Relaxed point defects in GeMg9In14S32 (R3m)

Each is one defect in a periodic cell, named by the atoms that it adds and removes. Nearby atoms may have rearranged, and its site needn't be the most stable one. Unless it was free, the lattice is the bulk crystal's, which may come from another functional.

In in place of one Mg atom (Ge3In43Mg26S96, charge -1), relaxed in r2SCAN:
168
Lattice="11.429 6.5986 0 11.429 -6.5986 0 3.8097 -2.1995 -24.7816" pbc="T T T"
Mg 7.628 -4.404 -24.065
Mg 15.232 -4.404 -24.066
Mg 11.429 2.207 -24.066
S 15.244 -6.768 -23.298
S 5.575 -3.215 -23.3
S 9.674 -3.205 -23.305
S 13.186 -3.205 -23.304
S 17.283 -3.216 -23.301
S 20.804 -3.214 -23.301
S 11.429 -0.163 -23.298
S 19.045 -0.17 -23.298
S 13.485 3.384 -23.303
S 11.429 -6.597 -23.153
S 7.62 0.002 -23.142
S 15.239 0.001 -23.142
In 13.368 -7.716 -21.736
In 11.43 -4.361 -21.735
In 19.053 -4.396 -21.735
In 5.711 -1.093 -21.736
In 9.522 -1.102 -21.737
In 13.335 -1.102 -21.734
In 17.147 -1.095 -21.738
In 20.919 -1.117 -21.735
In 15.233 2.201 -21.737
S 9.626 -5.557 -20.263
S 13.232 -5.558 -20.263
S 3.819 -2.206 -20.3
S 11.429 -2.188 -20.299
S 19.038 -2.206 -20.299
S 22.859 -2.079 -20.262
S 17.24 -5.551 -20.24
S 7.618 -2.089 -20.242
S 15.239 -2.087 -20.241
S 9.43 1.045 -20.242
S 13.427 1.044 -20.24
S 17.047 1.046 -20.242
Mg 7.623 -4.402 -19.384
Mg 15.233 -4.401 -19.384
Mg 11.429 2.207 -19.383
In 11.428 -6.597 -18.616
In 7.619 -0.001 -18.609
In 15.239 0.001 -18.608
Mg 3.811 -2.2 -17.815
Mg 11.43 -2.197 -17.815
Mg 19.047 -2.201 -17.815
S 13.225 -7.635 -17.039
S 11.43 -4.525 -17.039
S 19.048 -4.526 -17.032
S 5.824 -1.038 -17.03
S 9.417 -1.036 -17.032
S 13.443 -1.036 -17.031
S 17.036 -1.037 -17.032
S 21.062 -1.036 -17.038
S 15.24 2.074 -17.031
S 7.619 -4.398 -16.94
S 15.239 -4.398 -16.941
S 11.43 2.2 -16.94
In 9.521 -5.497 -15.486
In 13.339 -5.497 -15.487
In 17.141 -5.499 -15.481
In 7.622 -2.203 -15.482
In 15.239 -2.203 -15.483
In 22.859 -2.205 -15.487
In 9.527 1.101 -15.483
In 13.333 1.101 -15.481
In 17.148 1.099 -15.482
S 11.429 -6.599 -14.082
S 7.619 -0.002 -14.073
S 15.24 -0.002 -14.073
S 15.238 -6.482 -13.997
S 5.822 -3.362 -13.996
S 9.421 -3.362 -13.995
S 13.436 -3.36 -14
S 17.04 -3.359 -13.997
S 21.056 -3.359 -13.999
S 11.429 0.121 -13.995
S 19.05 0.12 -13.993
S 13.231 3.24 -13.998
Mg 11.429 -2.2 -13.136
Mg 19.048 -2.2 -13.135
Mg 15.241 4.396 -13.135
In 7.62 -4.4 -12.331
In 15.236 -4.401 -12.338
In 11.428 2.202 -12.336
Mg 11.429 -6.598 -11.577
Mg 7.619 0 -11.572
Mg 15.238 0 -11.571
S 9.42 -5.438 -10.782
S 13.439 -5.437 -10.785
S 7.621 -2.323 -10.783
S 15.239 -2.325 -10.787
S 5.606 1.16 -10.787
S 9.631 1.161 -10.786
S 13.227 1.163 -10.786
S 17.25 1.16 -10.781
S 11.428 4.277 -10.786
S 3.811 -2.201 -10.702
S 11.427 -2.2 -10.704
S 19.048 -2.197 -10.702
In 5.7 -3.292 -9.222
In 9.539 -3.292 -9.222
In 13.317 -3.29 -9.226
In 17.159 -3.292 -9.226
In 3.809 -0.02 -9.225
In 11.43 -0.02 -9.226
In 19.049 -0.018 -9.222
In 9.508 3.306 -9.226
In 13.349 3.309 -9.226
S 15.237 -4.401 -7.846
S 11.429 2.197 -7.845
S 19.047 2.199 -7.837
S 11.429 -4.264 -7.736
S 5.597 -1.17 -7.736
S 9.642 -1.169 -7.737
S 13.22 -1.167 -7.741
S 17.261 -1.17 -7.737
S 20.836 -1.171 -7.737
S 7.619 2.331 -7.74
S 15.238 2.335 -7.736
S 13.449 5.431 -7.74
Mg 7.619 -0.004 -7.059
Mg 15.241 0.001 -7.06
Mg 22.856 -0.001 -7.06
Mg 11.431 -2.2 -6.205
Mg 19.048 -2.204 -6.204
Mg 15.237 4.399 -6.201
Mg 15.238 -4.402 -5.393
Mg 11.429 2.198 -5.392
Mg 19.05 2.195 -5.381
S 17.245 -3.26 -4.594
S 9.623 -3.246 -4.578
S 13.247 -3.234 -4.596
S 3.796 -0.112 -4.596
S 11.444 -0.113 -4.598
S 19.049 -0.119 -4.578
S 9.423 3.339 -4.594
S 13.421 3.363 -4.594
S 17.048 3.352 -4.576
S 11.423 -6.594 -4.521
S 7.621 -0.014 -4.52
S 15.248 0.004 -4.521
In 11.455 -4.374 -3.179
In 5.679 -1.097 -3.178
In 9.562 -1.096 -3.181
In 13.329 -1.104 -3.16
In 17.155 -1.137 -3.178
In 20.944 -1.136 -3.179
In 7.618 2.2 -3.16
In 15.215 2.224 -3.177
In 13.34 5.492 -3.16
S 11.428 -2.204 -1.693
S 19.049 -2.203 -1.695
S 15.243 4.394 -1.692
S 13.176 -5.593 -1.515
S 7.619 -1.996 -1.503
S 15.24 -2.016 -1.517
S 5.875 0.997 -1.508
S 9.365 0.997 -1.509
S 13.492 1.005 -1.513
S 16.967 0.996 -1.495
S 21.13 0.995 -1.497
S 11.428 4.584 -1.516
In 7.621 -4.4 -0.874
Mg 15.24 -4.399 -0.809
Mg 11.429 2.2 -0.809
Ge 0.055 -0.03 -0.045
Ge 15.185 -0.032 -0.046
Ge 7.621 0.059 -0.044

In in place of one Ge atom (Ge6In99Mg63S224, charge -1), relaxed in r2SCAN:
392
Lattice="-19.0484 6.5986 0 -3.8097 19.7957 0 -3.8097 -2.1995 -24.7816" pbc="T T T"
Mg -11.429 2.2 -24.104
Mg -22.869 8.792 -24.082
Mg -15.227 8.793 -24.083
Mg -7.615 8.798 -24.101
Mg -19.048 15.41 -24.082
Mg -11.431 15.393 -24.101
Mg -22.86 21.999 -24.101
S -16.959 3.401 -23.342
S -13.514 3.399 -23.34
S -9.349 3.406 -23.34
S -5.915 3.41 -23.343
S -22.864 6.369 -23.344
S -15.233 6.37 -23.344
S -7.626 6.388 -23.342
S -13.132 10.008 -23.344
S -9.699 10.004 -23.34
S -11.422 12.984 -23.342
S -24.582 16.609 -23.342
S -21.149 16.617 -23.343
S -16.947 16.616 -23.344
S -13.512 16.607 -23.341
S -9.345 16.595 -23.339
S -22.863 19.591 -23.339
S -15.234 19.59 -23.341
S -24.951 23.196 -23.342
S -20.865 9.949 -23.208
S -17.231 9.949 -23.207
S -19.048 13.097 -23.206
S -7.619 0.002 -23.129
S -19.049 6.592 -23.134
S -11.431 6.599 -23.129
S -22.865 13.201 -23.134
S -15.232 13.201 -23.134
S -7.619 13.198 -23.127
S -19.048 19.795 -23.129
In -5.705 -1.105 -21.729
In -15.241 2.208 -21.73
In -7.621 2.212 -21.729
In -20.955 5.498 -21.73
In -17.143 5.498 -21.73
In -13.344 5.492 -21.729
In -9.517 5.496 -21.73
In -5.717 5.499 -21.73
In -19.048 8.808 -21.708
In -11.428 8.81 -21.73
In -20.946 12.093 -21.708
In -17.151 12.093 -21.706
In -13.333 12.097 -21.73
In -9.533 12.095 -21.728
In -22.859 15.398 -21.73
In -15.238 15.398 -21.73
In -7.618 15.406 -21.728
In -24.756 18.69 -21.728
In -20.964 18.691 -21.729
In -17.133 18.691 -21.729
In -13.341 18.691 -21.729
S -9.436 1.05 -20.255
S -5.799 1.053 -20.259
S -15.238 4.394 -20.308
S -7.624 4.401 -20.308
S -19.048 4.484 -20.259
S -11.429 4.501 -20.255
S -9.617 7.648 -20.255
S -13.25 7.65 -20.26
S -5.642 7.657 -20.259
S -19.049 10.998 -20.274
S -11.426 10.999 -20.308
S -7.622 11.101 -20.255
S -9.433 14.248 -20.254
S -13.406 14.255 -20.259
S -22.861 17.598 -20.307
S -15.235 17.6 -20.307
S -7.621 17.593 -20.307
S -19.048 17.694 -20.259
S -11.426 17.702 -20.254
S -24.851 20.841 -20.254
S -20.864 20.841 -20.254
S -17.232 20.844 -20.256
S -20.864 7.621 -20.227
S -17.234 7.621 -20.226
S -22.881 11.114 -20.227
S -15.216 11.114 -20.226
S -21.065 14.258 -20.227
S -17.032 14.259 -20.227
Mg -11.43 2.2 -19.361
Mg -3.802 2.204 -19.363
Mg -15.247 8.803 -19.363
Mg -7.626 8.801 -19.359
Mg -19.048 15.388 -19.364
Mg -11.423 15.401 -19.36
Mg -22.858 21.989 -19.359
In -7.615 0.004 -18.608
In -19.049 6.586 -18.603
In -11.434 6.602 -18.609
In -22.869 13.204 -18.604
In -15.228 13.204 -18.603
In -7.619 13.197 -18.607
In -19.048 19.79 -18.608
Mg -15.242 4.399 -17.814
Mg -7.618 4.403 -17.814
Mg -19.048 10.998 -17.797
Mg -11.431 11.001 -17.814
Mg -22.859 17.593 -17.814
Mg -15.237 17.594 -17.814
Mg -7.616 17.597 -17.814
S -7.62 2.075 -17.042
S -20.841 5.554 -17.027
S -17.256 5.555 -17.028
S -13.226 5.562 -17.042
S -9.636 5.564 -17.045
S -5.61 5.569 -17.028
S -19.049 8.666 -17.029
S -11.429 8.673 -17.042
S -21.068 12.164 -17.03
S -17.029 12.164 -17.029
S -13.438 12.167 -17.028
S -9.414 12.161 -17.041
S -5.824 12.16 -17.041
S -22.866 15.271 -17.028
S -15.23 15.272 -17.028
S -7.619 15.269 -17.042
S -20.845 18.758 -17.041
S -17.252 18.759 -17.042
S -13.222 18.761 -17.045
S -9.632 18.759 -17.042
S -19.049 21.866 -17.044
S -11.429 2.2 -16.93
S -3.81 2.2 -16.929
S -15.238 8.798 -16.929
S -7.621 8.798 -16.929
S -19.048 15.397 -16.93
S -11.428 15.398 -16.93
S -22.857 21.994 -16.928
In -9.524 1.1 -15.479
In -5.713 1.101 -15.479
In -11.429 4.4 -15.479
In -3.809 4.398 -15.474
In -20.954 7.7 -15.474
In -17.143 7.699 -15.474
In -13.336 7.7 -15.479
In -9.525 7.699 -15.478
In -5.718 7.701 -15.468
In -15.239 10.997 -15.474
In -7.62 10.996 -15.478
In -20.951 14.297 -15.474
In -17.145 14.298 -15.474
In -13.329 14.299 -15.468
In -9.525 14.298 -15.478
In -5.713 14.297 -15.477
In -19.048 17.593 -15.479
In -11.428 17.595 -15.479
In -20.954 20.895 -15.478
In -17.144 20.896 -15.478
In -22.858 24.19 -15.467
S -19.049 6.597 -14.067
S -11.43 6.599 -14.073
S -3.81 6.599 -14.068
S -15.238 13.198 -14.069
S -7.619 13.197 -14.073
S -19.049 19.794 -14.073
S -11.428 19.796 -14.073
S -3.813 0.116 -13.998
S -13.232 3.242 -14
S -9.625 3.242 -14.001
S -5.616 3.239 -13.998
S -15.236 6.716 -13.996
S -7.624 6.716 -13.995
S -21.055 9.839 -13.994
S -17.042 9.839 -13.994
S -13.434 9.837 -13.997
S -9.423 9.839 -13.999
S -5.817 9.844 -13.994
S -19.048 13.315 -13.994
S -11.423 13.315 -13.993
S -20.85 16.44 -13.996
S -17.247 16.44 -13.997
S -13.228 16.443 -13.994
S -9.625 16.438 -13.999
S -5.615 16.433 -13.993
S -22.857 19.912 -13.998
S -15.238 19.914 -13.999
S -21.052 23.031 -13.993
Mg -15.238 4.4 -13.133
Mg -7.619 4.399 -13.133
Mg -19.048 10.998 -13.133
Mg -11.429 10.997 -13.135
Mg -22.857 17.596 -13.133
Mg -15.239 17.597 -13.135
Mg -7.62 17.596 -13.133
In -3.811 2.199 -12.337
In -15.24 8.799 -12.335
In -7.619 8.799 -12.336
In -19.049 15.395 -12.335
In -11.427 15.397 -12.333
In -22.858 21.993 -12.334
In -15.238 21.998 -12.337
Mg -19.049 6.598 -11.566
Mg -11.43 6.6 -11.569
Mg -3.809 6.599 -11.567
Mg -15.239 13.197 -11.567
Mg -7.619 13.197 -11.569
Mg -19.049 19.795 -11.568
Mg -11.428 19.795 -11.569
S -5.608 1.161 -10.783
S -11.43 4.277 -10.783
S -3.815 4.274 -10.786
S -21.065 7.756 -10.785
S -17.036 7.759 -10.782
S -13.443 7.759 -10.784
S -9.414 7.757 -10.787
S -5.821 7.761 -10.782
S -15.239 10.873 -10.784
S -7.614 10.874 -10.786
S -20.848 14.361 -10.781
S -17.251 14.36 -10.784
S -13.225 14.359 -10.785
S -9.629 14.36 -10.782
S -5.607 14.358 -10.78
S -19.051 17.472 -10.783
S -11.426 17.472 -10.782
S -21.061 20.957 -10.78
S -17.038 20.963 -10.788
S -13.439 20.962 -10.788
S -22.859 24.069 -10.781
S -15.239 4.401 -10.702
S -7.619 4.399 -10.702
S -19.049 10.998 -10.704
S -11.429 10.997 -10.706
S -22.857 17.595 -10.701
S -15.239 17.596 -10.706
S -7.62 17.596 -10.702
In -9.505 3.31 -9.224
In -5.734 3.31 -9.224
In -15.239 6.579 -9.221
In -7.619 6.576 -9.224
In -20.937 9.907 -9.232
In -17.163 9.909 -9.224
In -13.316 9.909 -9.225
In -9.541 9.907 -9.233
In -5.693 9.909 -9.223
In -19.049 13.176 -9.224
In -11.429 13.175 -9.225
In -20.971 16.506 -9.22
In -17.125 16.507 -9.225
In -13.353 16.506 -9.225
In -9.506 16.506 -9.221
In -5.736 16.508 -9.222
In -22.858 19.771 -9.223
In -15.239 19.776 -9.233
In -7.62 19.772 -9.223
In -20.933 23.107 -9.223
In -17.164 23.107 -9.224
S -3.812 2.197 -7.851
S -7.618 8.797 -7.851
S -15.239 21.996 -7.852
S -15.239 8.798 -7.847
S -19.048 15.397 -7.847
S -11.429 15.396 -7.848
S -22.858 21.995 -7.849
S -7.62 2.337 -7.727
S -17.026 5.431 -7.726
S -13.452 5.43 -7.726
S -9.405 5.43 -7.727
S -5.834 5.43 -7.727
S -19.056 8.933 -7.737
S -11.422 8.933 -7.738
S -3.809 8.935 -7.725
S -20.84 12.023 -7.738
S -17.266 12.027 -7.734
S -13.211 12.026 -7.734
S -9.637 12.023 -7.738
S -5.594 12.028 -7.723
S -15.238 15.538 -7.734
S -7.619 15.532 -7.725
S -21.071 18.628 -7.726
S -17.022 18.635 -7.739
S -13.454 18.634 -7.739
S -9.406 18.627 -7.726
S -5.835 18.626 -7.723
S -19.049 22.135 -7.724
Mg -19.05 6.6 -7.07
Mg -11.428 6.6 -7.07
Mg -3.808 6.597 -7.07
Mg -15.239 13.197 -7.074
Mg -7.62 13.195 -7.069
Mg -19.046 19.796 -7.07
Mg -11.431 19.795 -7.07
Mg -15.239 4.404 -6.197
Mg -7.62 4.399 -6.2
Mg -19.06 10.991 -6.204
Mg -11.417 10.991 -6.205
Mg -3.805 10.996 -6.197
Mg -15.239 17.61 -6.205
Mg -7.624 17.593 -6.197
Mg -3.815 2.195 -5.409
Mg -15.239 8.814 -5.399
Mg -7.613 8.795 -5.409
Mg -19.034 15.388 -5.398
Mg -11.443 15.388 -5.399
Mg -22.858 21.995 -5.407
Mg -15.24 22.002 -5.409
S -5.803 3.346 -4.575
S -1.835 3.34 -4.568
S -9.439 3.352 -4.575
S -15.24 6.507 -4.57
S -7.617 6.498 -4.575
S -17.256 9.942 -4.606
S -13.222 9.943 -4.607
S -9.594 9.939 -4.569
S -5.625 9.945 -4.574
S -19.065 13.078 -4.606
S -11.412 13.078 -4.607
S -3.808 13.099 -4.572
S -15.24 13.198 -4.552
S -21.032 16.543 -4.57
S -9.445 16.541 -4.57
S -5.8 16.544 -4.572
S -17.048 16.571 -4.606
S -13.429 16.571 -4.607
S -15.239 19.715 -4.569
S -7.623 19.694 -4.574
S -20.869 23.145 -4.572
S -17.23 23.148 -4.573
S -19.053 6.596 -4.524
S -11.427 6.597 -4.525
S -3.812 6.598 -4.525
S -7.614 13.195 -4.524
S -19.049 19.801 -4.524
S -11.428 19.799 -4.524
In -7.621 2.212 -3.18
In -17.134 5.495 -3.179
In -13.345 5.495 -3.179
In -9.513 5.494 -3.18
In -5.725 5.491 -3.181
In -1.881 5.492 -3.181
In -19.044 8.821 -3.18
In -11.434 8.822 -3.181
In -3.808 8.809 -3.179
In -17.151 12.093 -3.186
In -13.328 12.093 -3.189
In -9.547 12.09 -3.181
In -5.702 12.089 -3.179
In -15.238 15.405 -3.187
In -7.621 15.407 -3.179
In -20.961 18.689 -3.179
In -17.126 18.68 -3.18
In -13.352 18.68 -3.181
In -9.515 18.688 -3.179
In -5.728 18.69 -3.179
In -19.047 22.01 -3.178
S -7.62 4.399 -1.709
S -19.06 10.99 -1.697
S -11.417 10.992 -1.698
S -3.808 10.998 -1.706
S -15.238 17.61 -1.698
S -7.62 17.595 -1.706
S -19.049 24.196 -1.706
S -15.238 11.103 -1.608
S -17.053 14.245 -1.609
S -13.423 14.245 -1.609
S -1.715 0.982 -1.481
S -11.425 4.616 -1.48
S -3.816 4.625 -1.481
S -17.349 7.571 -1.478
S -13.13 7.571 -1.478
S -9.717 7.581 -1.481
S -5.53 7.586 -1.482
S -2.118 7.585 -1.478
S -7.613 11.221 -1.481
S -9.311 14.183 -1.478
S -5.9 14.184 -1.481
S -19.056 17.838 -1.477
S -11.42 17.838 -1.478
S -3.815 17.813 -1.481
S -20.763 20.791 -1.481
S -17.34 20.789 -1.481
S -13.135 20.788 -1.481
S -9.713 20.792 -1.481
Mg -3.806 2.204 -0.774
Mg -15.24 8.786 -0.796
Mg -7.624 8.8 -0.775
Mg -19.059 15.403 -0.796
Mg -11.418 15.403 -0.796
Mg -3.81 15.397 -0.771
Mg -15.237 21.99 -0.774
Ge -19.054 6.591 -0.088
Ge -11.426 6.593 -0.087
Ge -3.818 6.599 -0.088
In -15.237 13.199 -0.07
Ge -7.609 13.197 -0.088
Ge -19.052 19.805 -0.087
Ge -11.423 19.803 -0.087
